LiYLuF7 (Amm2)

This crystal was derived from CsSc2F7 (Cmmm; itself a constructed crystal) by replacing 50% of the Sc by Lu in an ordered pattern, then replacing Sc by Y, then replacing Cs by Li.

We optimised the atoms and lattice with plane-wave r2SCAN in our DFT code, keeping the symmetry. We then ran the hybrid HSE06 (our DFT code) on the result. For comparison we relaxed it with the machine-learned potential PET-MAD-S 1.6+D3(BJ).

Computing times, on virtual CPUs of a shared AMD EPYC server
Method | k-points | One run
r2SCAN (our DFT code) | 4×4×6 | 63 s on 1 CPU
HSE06 (our DFT code) | 3×3×3 | 52 s on 1 CPU
HSE12 (VASP) | 3×3×3 | not given
HSE06+BSE (VASP) | 3×3×4 | not given
PET-MAD-S 1.6+D3(BJ) | n/a | under 1 s on 1 CPU
One run is the wall time to compute the 10-atom cell from scratch, at fixed geometry with those k-points, plus any analysis of its bands, orbitals and charges, which differs between methods. The time of a method with +BSE in its name includes its semilocal bands and screening, but not the run whose gap it borrows.

An atom moved by 1.0 Å as the cell relaxed, so its bonds may not be those that it was built with. A machine-learned potential finds that this structure, once disturbed, distorts and gains at least 89 meV per atom.

The crystal is orthorhombic (Amm2). Its primitive cell in JSON:
{"lattice_angstrom": [[3.4448, -5.61, 0.0], [3.4448, 5.61, 0.0], [0.0, 0.0, 4.2496]], "species": ["F", "F", "F", "F", "F", "F", "F", "Lu", "Y", "Li"], "fractional": [[0.4988, 0.5012, 0.5], [0.6868, 0.3132, 0.0], [0.2557, 0.7443, 0.0], [0.0377, 0.3413, 0.5], [0.9523, 0.6758, 0.5], [0.3242, 0.0477, 0.5], [0.6587, 0.9623, 0.5], [0.6917, 0.3083, 0.5], [0.307, 0.693, 0.5], [0.0872, 0.9128, 0.0]]}

At 0 K, r2SCAN finds it unstable, with imaginary vibration at the zone centre (down to 256i cm⁻¹).

Property | r2SCAN | HSE06 | PET-MAD-S 1.6+D3(BJ)
Band gap (eV) | 6.26 | 8.17 | n/a
Formation energy (eV/atom) | −4.014 | n/a | −4.034
Volume per atom (Å³) | 16.43 | n/a | 16.20
Harmonic-mean electron mass (m_e) | 0.680 | n/a | n/a

In r2SCAN the gap is nearly direct; the valence edge is mainly Lu f; the conduction edge is mainly Li s and Y s.